Relaxed structures: Ge2CO2

Sheets with different numbers of (001) layers were taken from layered Ge2CO2, stacked as in the bulk. Indices refer to the conventional cell of the ordered crystal (I-4m2). Each sheet stands free in vacuum, and its atoms and in-plane lattice relaxed.

A sheet of Ge2CO2 (I-4m2), 1 layer, relaxed in PBE+D3(BJ) (VASP):
5
Lattice="3.1166 0 0 0 3.1166 0 0 0 17.1918" pbc="T T F"
O 0 0 6.493
Ge 0 1.558 7.441
C 1.558 1.558 8.596
Ge 1.558 0 9.75
O 0 0 10.699

A sheet of Ge2CO2 (I-4m2), 2 layers, relaxed in PBE+D3(BJ) (VASP):
10
Lattice="3.1219 0 0 0 3.1219 0 0 0 23.4111" pbc="T T F"
O 0 0 6.476
Ge 0 1.561 7.422
C 1.561 1.561 8.574
Ge 1.561 0 9.726
O 0 0 10.665
O 1.561 1.561 12.746
Ge 1.561 0 13.685
C 0 0 14.837
Ge 0 1.561 15.99
O 1.561 1.561 16.935

A sheet of Ge2CO2 (I-4m2), 3 layers, relaxed in PBE+D3(BJ) (VASP):
15
Lattice="3.125 0 0 0 3.125 0 0 0 29.6304" pbc="T T F"
O 0 0 6.493
Ge 0 1.563 7.437
C 1.563 1.563 8.588
Ge 1.563 0 9.738
O 0 0 10.676
O 1.563 1.563 12.73
Ge 1.563 0 13.666
C 0 0 14.815
Ge 0 1.563 15.965
O 1.563 1.563 16.901
O 0 0 18.955
Ge 0 1.563 19.892
C 1.563 1.563 21.042
Ge 1.563 0 22.194
O 0 0 23.138

A sheet of Ge2CO2 (I-4m2), 5 layers, relaxed in PBE+D3(BJ) (VASP):
25
Lattice="3.1273 0 0 0 3.1273 0 0 0 42.0689" pbc="T T F"
O 0 0 6.502
Ge 0 1.564 7.445
C 1.564 1.564 8.596
Ge 1.564 0 9.745
O 0 0 10.681
O 1.564 1.564 12.739
Ge 1.564 0 13.674
C 0 0 14.823
Ge 0 1.564 15.971
O 1.564 1.564 16.906
O 0 0 18.951
Ge 0 1.564 19.886
C 1.564 1.564 21.034
Ge 1.564 0 22.183
O 0 0 23.118
O 1.564 1.564 25.163
Ge 1.564 0 26.098
C 0 0 27.246
Ge 0 1.564 28.395
O 1.564 1.564 29.33
O 0 0 31.388
Ge 0 1.564 32.324
C 1.564 1.564 33.473
Ge 1.564 0 34.624
O 0 0 35.567
